Relaxed structures from a DFT study of H2 adsorbed on θ-TaN(0001), with a full layer of NH in the places of the next N

They can include metastable forms and reference structures, such as a clean host or a free molecule. Learned potentials proposed many of the starting structures, and made any amorphous part.

A slab (H14N48Ta48), relaxed in r2SCAN+rVV10 with the first 36 atoms held:
110
Lattice="10.1499 0 0 -5.0749 8.79 0 0 0 27.5" pbc="T T F"
Ta 0 0 6
Ta 5.075 0 6
Ta 2.537 1.465 6
Ta 7.612 1.465 6
Ta 0 2.93 6
Ta 5.075 2.93 6
Ta -2.537 4.395 6
Ta 2.537 4.395 6
Ta 0 5.86 6
Ta 5.075 5.86 6
Ta -2.537 7.325 6
Ta 2.537 7.325 6
N 3.383 0 7.44
N 8.458 0 7.44
N 0.846 1.465 7.44
N 5.921 1.465 7.44
N -1.692 2.93 7.44
N 3.383 2.93 7.44
N 0.846 4.395 7.44
N 5.921 4.395 7.44
N -1.692 5.86 7.44
N 3.383 5.86 7.44
N -4.229 7.325 7.44
N 0.846 7.325 7.44
Ta 0 0 8.88
Ta 5.075 0 8.88
Ta 2.537 1.465 8.88
Ta 7.612 1.465 8.88
Ta 0 2.93 8.88
Ta 5.075 2.93 8.88
Ta -2.537 4.395 8.88
Ta 2.537 4.395 8.88
Ta 0 5.86 8.88
Ta 5.075 5.86 8.88
Ta -2.537 7.325 8.88
Ta 2.537 7.325 8.88
N 3.383 0 10.314
N 8.458 0 10.313
N 0.846 1.465 10.313
N 5.921 1.465 10.313
N -1.692 2.93 10.313
N 3.383 2.93 10.314
N 0.846 4.395 10.313
N 5.921 4.395 10.312
N -1.692 5.86 10.313
N 3.383 5.86 10.314
N -4.229 7.325 10.313
N 0.846 7.325 10.313
Ta 0 0 11.769
Ta 5.075 0 11.77
Ta 2.537 1.465 11.77
Ta 7.612 1.465 11.769
Ta 0 2.93 11.769
Ta 5.075 2.93 11.77
Ta -2.537 4.395 11.769
Ta 2.537 4.395 11.77
Ta 0 5.86 11.77
Ta 5.075 5.861 11.769
Ta -2.537 7.325 11.769
Ta 2.538 7.325 11.771
N 3.384 0 13.173
N 8.458 -0.001 13.175
N 0.846 1.465 13.173
N 5.92 1.466 13.174
N -1.692 2.93 13.173
N 3.384 2.93 13.173
N 0.846 4.394 13.173
N 5.921 4.396 13.174
N -1.692 5.86 13.173
N 3.384 5.86 13.175
N -4.228 7.326 13.174
N 0.847 7.325 13.175
Ta 5.077 0.001 14.636
Ta 10.149 0 14.636
Ta 2.536 1.465 14.637
Ta 7.611 1.464 14.636
Ta -0.001 2.929 14.637
Ta 5.075 2.932 14.637
Ta -2.537 4.395 14.637
Ta 2.537 4.395 14.637
Ta 0.001 5.86 14.636
Ta 5.076 5.863 14.636
Ta -2.535 7.325 14.638
Ta 2.538 7.324 14.643
N 3.384 0.002 15.869
N 8.46 0.004 15.871
N 0.846 1.464 15.87
N 5.919 1.466 15.869
N -1.692 2.93 15.869
N 3.384 2.929 15.869
N 0.845 4.393 15.869
N 5.92 4.395 15.87
N -1.69 5.86 15.87
N 3.386 5.856 15.871
N -4.228 7.325 15.869
N 0.841 7.324 15.871
H 3.384 0.002 16.881
H 8.473 0.029 16.882
H 0.848 1.463 16.882
H 5.917 1.464 16.881
H 3.385 2.924 16.881
H 8.457 2.93 16.881
H 0.846 4.394 16.881
H 5.92 4.394 16.881
H 3.402 5.828 16.882
H -1.695 5.859 16.882
H -4.228 7.326 16.881
H 0.81 7.327 16.882
H 2.544 7.314 18.368
H 2.555 7.323 19.113

A slab (H14N48Ta48), relaxed in r2SCAN+rVV10 with the first 36 atoms held:
110
Lattice="10.1499 0 0 -5.0749 8.79 0 0 0 27.5" pbc="T T F"
Ta 0 0 6
Ta 5.075 0 6
Ta 2.537 1.465 6
Ta 7.612 1.465 6
Ta 0 2.93 6
Ta 5.075 2.93 6
Ta -2.537 4.395 6
Ta 2.537 4.395 6
Ta 0 5.86 6
Ta 5.075 5.86 6
Ta -2.537 7.325 6
Ta 2.537 7.325 6
N 3.383 0 7.44
N 8.458 0 7.44
N 0.846 1.465 7.44
N 5.921 1.465 7.44
N -1.692 2.93 7.44
N 3.383 2.93 7.44
N 0.846 4.395 7.44
N 5.921 4.395 7.44
N -1.692 5.86 7.44
N 3.383 5.86 7.44
N -4.229 7.325 7.44
N 0.846 7.325 7.44
Ta 0 0 8.88
Ta 5.075 0 8.88
Ta 2.537 1.465 8.88
Ta 7.612 1.465 8.88
Ta 0 2.93 8.88
Ta 5.075 2.93 8.88
Ta -2.537 4.395 8.88
Ta 2.537 4.395 8.88
Ta 0 5.86 8.88
Ta 5.075 5.86 8.88
Ta -2.537 7.325 8.88
Ta 2.537 7.325 8.88
N 3.383 0 10.314
N 8.458 0 10.313
N 0.846 1.465 10.313
N 5.921 1.465 10.314
N -1.691 2.93 10.314
N 3.383 2.93 10.313
N 0.846 4.395 10.314
N 5.921 4.395 10.313
N -1.692 5.86 10.313
N 3.383 5.86 10.313
N -4.229 7.325 10.313
N 0.846 7.325 10.313
Ta 0 0 11.769
Ta 5.075 0 11.77
Ta 2.537 1.465 11.77
Ta 7.612 1.465 11.77
Ta 0 2.93 11.77
Ta 5.075 2.93 11.77
Ta -2.537 4.395 11.77
Ta 2.538 4.395 11.77
Ta 0 5.86 11.77
Ta 5.075 5.86 11.769
Ta -2.537 7.325 11.77
Ta 2.538 7.325 11.769
N 3.384 0 13.174
N 8.458 0 13.174
N 0.846 1.465 13.174
N 5.92 1.465 13.175
N -1.692 2.93 13.174
N 3.384 2.929 13.173
N 0.846 4.395 13.174
N 5.921 4.395 13.174
N -1.693 5.86 13.174
N 3.384 5.859 13.173
N -4.229 7.326 13.174
N 0.846 7.326 13.174
Ta -0.001 0.001 14.637
Ta 5.075 0 14.638
Ta 2.537 1.465 14.637
Ta 7.612 1.465 14.637
Ta 0 2.931 14.637
Ta 5.075 2.931 14.638
Ta -2.537 4.395 14.637
Ta 2.538 4.394 14.637
Ta 0 5.861 14.637
Ta 5.076 5.861 14.636
Ta -2.537 7.325 14.638
Ta 2.538 7.324 14.636
N 3.384 0.001 15.87
N 8.458 0 15.868
N 0.846 1.465 15.871
N 5.92 1.465 15.871
N -1.692 2.93 15.87
N 3.383 2.929 15.87
N 0.846 4.395 15.869
N 5.921 4.396 15.87
N -1.691 5.86 15.87
N 3.384 5.859 15.868
N -4.229 7.325 15.87
N 0.846 7.325 15.87
H 3.383 0.002 16.882
H 8.454 0 16.879
H 0.845 1.467 16.882
H 5.917 1.465 16.883
H 3.383 2.927 16.882
H 8.459 2.926 16.882
H 0.848 4.4 16.881
H 5.919 4.396 16.882
H -1.693 5.859 16.882
H 3.384 5.86 16.88
H -4.229 7.325 16.882
H 0.846 7.326 16.882
H 8.996 0.477 19.234
H 8.286 0.691 19.277

A slab (H14N48Ta48), relaxed in r2SCAN+rVV10 with the first 36 atoms held:
110
Lattice="10.1499 0 0 -5.0749 8.79 0 0 0 27.5" pbc="T T F"
Ta 0 0 6
Ta 5.075 0 6
Ta 2.537 1.465 6
Ta 7.612 1.465 6
Ta 0 2.93 6
Ta 5.075 2.93 6
Ta -2.537 4.395 6
Ta 2.537 4.395 6
Ta 0 5.86 6
Ta 5.075 5.86 6
Ta -2.537 7.325 6
Ta 2.537 7.325 6
N 3.383 0 7.44
N 8.458 0 7.44
N 0.846 1.465 7.44
N 5.921 1.465 7.44
N -1.692 2.93 7.44
N 3.383 2.93 7.44
N 0.846 4.395 7.44
N 5.921 4.395 7.44
N -1.692 5.86 7.44
N 3.383 5.86 7.44
N -4.229 7.325 7.44
N 0.846 7.325 7.44
Ta 0 0 8.88
Ta 5.075 0 8.88
Ta 2.537 1.465 8.88
Ta 7.612 1.465 8.88
Ta 0 2.93 8.88
Ta 5.075 2.93 8.88
Ta -2.537 4.395 8.88
Ta 2.537 4.395 8.88
Ta 0 5.86 8.88
Ta 5.075 5.86 8.88
Ta -2.537 7.325 8.88
Ta 2.537 7.325 8.88
N 3.384 0 10.314
N 8.458 0 10.313
N 0.845 1.465 10.313
N 5.921 1.465 10.313
N -1.692 2.93 10.313
N 3.383 2.93 10.313
N 0.846 4.395 10.313
N 5.921 4.395 10.313
N -1.691 5.86 10.313
N 3.383 5.86 10.314
N -4.229 7.325 10.313
N 0.846 7.325 10.313
Ta 0 0 11.77
Ta 5.075 0 11.77
Ta 2.537 1.465 11.77
Ta 7.612 1.465 11.769
Ta 0 2.93 11.769
Ta 5.075 2.93 11.77
Ta -2.537 4.396 11.769
Ta 2.537 4.395 11.769
Ta 0 5.86 11.77
Ta 5.075 5.861 11.77
Ta -2.537 7.325 11.769
Ta 2.538 7.325 11.77
N 3.384 0 13.173
N 8.458 0 13.175
N 0.845 1.464 13.174
N 5.921 1.466 13.174
N -1.692 2.931 13.173
N 3.384 2.929 13.173
N 0.845 4.395 13.173
N 5.921 4.396 13.174
N -1.692 5.86 13.173
N 3.384 5.859 13.174
N -4.229 7.326 13.175
N 0.847 7.325 13.174
Ta 5.077 0 14.637
Ta 10.148 0 14.638
Ta 2.536 1.464 14.637
Ta 7.611 1.466 14.636
Ta -0.001 2.93 14.637
Ta 5.075 2.932 14.637
Ta -2.538 4.395 14.636
Ta 2.536 4.393 14.635
Ta 0.001 5.86 14.637
Ta 5.075 5.863 14.638
Ta -2.535 7.325 14.636
Ta 2.539 7.324 14.639
N 3.384 0.001 15.869
N 8.457 0.003 15.871
N 0.846 1.464 15.871
N 5.92 1.465 15.87
N -1.693 2.931 15.869
N 3.383 2.929 15.869
N 0.846 4.394 15.869
N 5.921 4.395 15.871
N -1.691 5.861 15.869
N 3.381 5.856 15.869
N -4.226 7.325 15.87
N 0.845 7.324 15.87
H 3.386 0.002 16.881
H 8.444 0.023 16.882
H 0.848 1.464 16.883
H 5.917 1.465 16.882
H 3.384 2.927 16.881
H 8.456 2.933 16.881
H 0.848 4.395 16.881
H 5.92 4.393 16.882
H 3.367 5.828 16.88
H -1.694 5.86 16.881
H -4.199 7.326 16.881
H 0.844 7.327 16.882
H 4.198 7.245 18.431
H 4.176 7.239 19.175

A slab (H14N48Ta48), relaxed in r2SCAN+rVV10 with the first 36 atoms held:
110
Lattice="10.1499 0 0 -5.0749 8.79 0 0 0 27.5" pbc="T T F"
Ta 0 0 6
Ta 5.075 0 6
Ta 2.537 1.465 6
Ta 7.612 1.465 6
Ta 0 2.93 6
Ta 5.075 2.93 6
Ta -2.537 4.395 6
Ta 2.537 4.395 6
Ta 0 5.86 6
Ta 5.075 5.86 6
Ta -2.537 7.325 6
Ta 2.537 7.325 6
N 3.383 0 7.44
N 8.458 0 7.44
N 0.846 1.465 7.44
N 5.921 1.465 7.44
N -1.692 2.93 7.44
N 3.383 2.93 7.44
N 0.846 4.395 7.44
N 5.921 4.395 7.44
N -1.692 5.86 7.44
N 3.383 5.86 7.44
N -4.229 7.325 7.44
N 0.846 7.325 7.44
Ta 0 0 8.88
Ta 5.075 0 8.88
Ta 2.537 1.465 8.88
Ta 7.612 1.465 8.88
Ta 0 2.93 8.88
Ta 5.075 2.93 8.88
Ta -2.537 4.395 8.88
Ta 2.537 4.395 8.88
Ta 0 5.86 8.88
Ta 5.075 5.86 8.88
Ta -2.537 7.325 8.88
Ta 2.537 7.325 8.88
N 3.383 0 10.313
N 8.458 0 10.313
N 0.846 1.465 10.313
N 5.92 1.465 10.313
N -1.692 2.93 10.313
N 3.383 2.93 10.313
N 0.846 4.395 10.313
N 5.921 4.395 10.314
N -1.692 5.86 10.313
N 3.383 5.86 10.313
N -4.229 7.325 10.313
N 0.846 7.325 10.313
Ta 0 0 11.77
Ta 5.075 0 11.77
Ta 2.538 1.465 11.77
Ta 7.612 1.465 11.77
Ta 0 2.93 11.77
Ta 5.075 2.93 11.771
Ta -2.538 4.395 11.77
Ta 2.538 4.395 11.77
Ta 0 5.86 11.77
Ta 5.075 5.86 11.77
Ta -2.538 7.325 11.77
Ta 2.538 7.325 11.77
N 3.383 0 13.174
N 8.458 0 13.174
N 0.846 1.465 13.174
N 5.92 1.466 13.175
N -1.691 2.931 13.174
N 3.384 2.93 13.175
N 0.846 4.395 13.173
N 5.921 4.395 13.175
N -1.692 5.86 13.174
N 3.383 5.86 13.174
N -4.229 7.326 13.174
N 0.846 7.325 13.173
Ta 0 0 14.638
Ta 5.074 0 14.635
Ta 2.538 1.465 14.637
Ta 7.613 1.466 14.635
Ta 0.001 2.931 14.637
Ta 5.075 2.93 14.643
Ta -2.537 4.395 14.638
Ta 2.538 4.396 14.637
Ta 0 5.861 14.636
Ta 5.074 5.86 14.636
Ta -2.538 7.325 14.637
Ta 2.537 7.326 14.638
N 3.383 -0.001 15.869
N 8.457 0.001 15.87
N 0.845 1.465 15.87
N 5.923 1.46 15.87
N -1.691 2.93 15.87
N 3.38 2.93 15.871
N 0.845 4.396 15.869
N 5.923 4.398 15.871
N -1.69 5.862 15.869
N 3.383 5.86 15.87
N -4.23 7.324 15.87
N 0.845 7.326 15.87
H 3.382 0.001 16.881
H 8.452 0.005 16.882
H 5.947 1.421 16.88
H 0.842 1.464 16.882
H 3.357 2.931 16.882
H 8.457 2.928 16.882
H 0.834 4.401 16.881
H 5.932 4.416 16.882
H -1.679 5.872 16.88
H 3.383 5.857 16.882
H 0.843 7.328 16.882
H 5.918 7.319 16.882
H 5.089 2.828 18.372
H 5.054 2.914 19.111

A slab (H14N48Ta48), relaxed in r2SCAN+rVV10 with the first 36 atoms held:
110
Lattice="10.1499 0 0 -5.0749 8.79 0 0 0 27.5" pbc="T T F"
Ta 0 0 6
Ta 5.075 0 6
Ta 2.537 1.465 6
Ta 7.612 1.465 6
Ta 0 2.93 6
Ta 5.075 2.93 6
Ta -2.537 4.395 6
Ta 2.537 4.395 6
Ta 0 5.86 6
Ta 5.075 5.86 6
Ta -2.537 7.325 6
Ta 2.537 7.325 6
N 3.383 0 7.44
N 8.458 0 7.44
N 0.846 1.465 7.44
N 5.921 1.465 7.44
N -1.692 2.93 7.44
N 3.383 2.93 7.44
N 0.846 4.395 7.44
N 5.921 4.395 7.44
N -1.692 5.86 7.44
N 3.383 5.86 7.44
N -4.229 7.325 7.44
N 0.846 7.325 7.44
Ta 0 0 8.88
Ta 5.075 0 8.88
Ta 2.537 1.465 8.88
Ta 7.612 1.465 8.88
Ta 0 2.93 8.88
Ta 5.075 2.93 8.88
Ta -2.537 4.395 8.88
Ta 2.537 4.395 8.88
Ta 0 5.86 8.88
Ta 5.075 5.86 8.88
Ta -2.537 7.325 8.88
Ta 2.537 7.325 8.88
N 3.383 0 10.313
N 8.458 0 10.313
N 0.846 1.465 10.313
N 5.921 1.465 10.313
N -1.692 2.93 10.313
N 3.383 2.93 10.313
N 0.846 4.395 10.313
N 5.921 4.395 10.313
N -1.692 5.86 10.313
N 3.383 5.86 10.313
N -4.229 7.325 10.313
N 0.846 7.325 10.313
Ta 0 0 11.77
Ta 5.075 0 11.77
Ta 2.537 1.465 11.77
Ta 7.612 1.465 11.77
Ta 0 2.93 11.77
Ta 5.075 2.93 11.77
Ta -2.538 4.395 11.77
Ta 2.537 4.395 11.77
Ta 0 5.86 11.77
Ta 5.075 5.86 11.77
Ta -2.537 7.325 11.77
Ta 2.538 7.325 11.77
N 3.383 0 13.174
N 8.459 0 13.174
N 0.846 1.466 13.174
N 5.921 1.465 13.174
N -1.692 2.93 13.174
N 3.383 2.93 13.174
N 0.846 4.395 13.174
N 5.92 4.395 13.174
N -1.692 5.86 13.174
N 3.383 5.86 13.174
N -4.229 7.325 13.174
N 0.846 7.325 13.174
Ta 0 0.001 14.637
Ta 5.075 0 14.637
Ta 2.538 1.465 14.637
Ta 7.612 1.465 14.637
Ta 0 2.93 14.638
Ta 5.075 2.93 14.636
Ta -2.538 4.395 14.638
Ta 2.538 4.395 14.638
Ta 0 5.86 14.638
Ta 5.075 5.861 14.637
Ta -2.537 7.325 14.637
Ta 2.538 7.325 14.637
N 3.383 0 15.87
N 8.459 0.001 15.869
N 0.846 1.465 15.87
N 5.92 1.465 15.87
N -1.692 2.93 15.87
N 3.383 2.93 15.87
N 0.846 4.395 15.871
N 5.919 4.394 15.869
N -1.692 5.86 15.87
N 3.383 5.86 15.87
N -4.229 7.325 15.87
N 0.847 7.325 15.869
H 3.382 0.002 16.882
H 8.467 0.005 16.881
H 0.847 1.465 16.882
H 5.92 1.465 16.882
H 3.383 2.929 16.882
H 8.457 2.93 16.882
H 0.847 4.394 16.882
H 5.904 4.387 16.88
H -1.691 5.859 16.881
H 3.383 5.861 16.882
H -4.227 7.323 16.882
H 0.846 7.324 16.881
H -0.166 6.101 19.113
H -0.522 6.753 19.114

A slab (H12N48Ta48), relaxed in r2SCAN+rVV10 with the first 36 atoms held:
108
Lattice="10.1499 0 0 -5.0749 8.79 0 0 0 27.5" pbc="T T F"
Ta 0 0 6
Ta 5.075 0 6
Ta 2.537 1.465 6
Ta 7.612 1.465 6
Ta 0 2.93 6
Ta 5.075 2.93 6
Ta -2.537 4.395 6
Ta 2.537 4.395 6
Ta 0 5.86 6
Ta 5.075 5.86 6
Ta -2.537 7.325 6
Ta 2.537 7.325 6
N 3.383 0 7.44
N 8.458 0 7.44
N 0.846 1.465 7.44
N 5.921 1.465 7.44
N -1.692 2.93 7.44
N 3.383 2.93 7.44
N 0.846 4.395 7.44
N 5.921 4.395 7.44
N -1.692 5.86 7.44
N 3.383 5.86 7.44
N -4.229 7.325 7.44
N 0.846 7.325 7.44
Ta 0 0 8.88
Ta 5.075 0 8.88
Ta 2.537 1.465 8.88
Ta 7.612 1.465 8.88
Ta 0 2.93 8.88
Ta 5.075 2.93 8.88
Ta -2.537 4.395 8.88
Ta 2.537 4.395 8.88
Ta 0 5.86 8.88
Ta 5.075 5.86 8.88
Ta -2.537 7.325 8.88
Ta 2.537 7.325 8.88
N 3.383 0 10.314
N 8.458 0 10.313
N 0.846 1.465 10.313
N 5.921 1.465 10.314
N -1.692 2.93 10.314
N 3.383 2.93 10.313
N 0.846 4.395 10.314
N 5.921 4.395 10.313
N -1.692 5.86 10.313
N 3.383 5.86 10.313
N -4.229 7.325 10.313
N 0.846 7.325 10.313
Ta 0 0 11.77
Ta 5.075 0 11.77
Ta 2.537 1.465 11.77
Ta 7.612 1.465 11.77
Ta 0 2.93 11.77
Ta 5.075 2.931 11.77
Ta -2.537 4.395 11.77
Ta 2.537 4.395 11.77
Ta 0 5.86 11.77
Ta 5.075 5.861 11.769
Ta -2.537 7.325 11.77
Ta 2.538 7.325 11.77
N 3.383 0.001 13.174
N 8.458 0 13.174
N 0.846 1.465 13.174
N 5.92 1.466 13.174
N -1.691 2.93 13.174
N 3.384 2.929 13.174
N 0.846 4.395 13.174
N 5.921 4.396 13.174
N -1.692 5.86 13.174
N 3.384 5.859 13.174
N -4.228 7.326 13.174
N 0.846 7.326 13.174
Ta 5.076 0 14.638
Ta 10.149 0 14.637
Ta 2.536 1.465 14.637
Ta 7.611 1.464 14.637
Ta 0 2.93 14.637
Ta 5.075 2.931 14.638
Ta -2.537 4.395 14.637
Ta 2.538 4.395 14.638
Ta 0 5.86 14.637
Ta 5.076 5.861 14.637
Ta -2.536 7.325 14.637
Ta 2.538 7.324 14.637
N 3.383 0.001 15.87
N 8.458 0.001 15.87
N 0.846 1.464 15.87
N 5.92 1.465 15.87
N -1.692 2.93 15.869
N 3.384 2.929 15.87
N 0.846 4.394 15.87
N 5.921 4.395 15.87
N -1.692 5.86 15.87
N 3.384 5.86 15.87
N -4.229 7.325 15.87
N 0.846 7.325 15.87
H 3.384 0.002 16.881
H 8.457 0.001 16.882
H 0.846 1.463 16.882
H 5.917 1.465 16.882
H 3.384 2.925 16.881
H 8.456 2.928 16.881
H 0.845 4.394 16.882
H 5.92 4.395 16.882
H -1.695 5.859 16.882
H 3.385 5.859 16.882
H -4.227 7.326 16.882
H 0.844 7.327 16.882
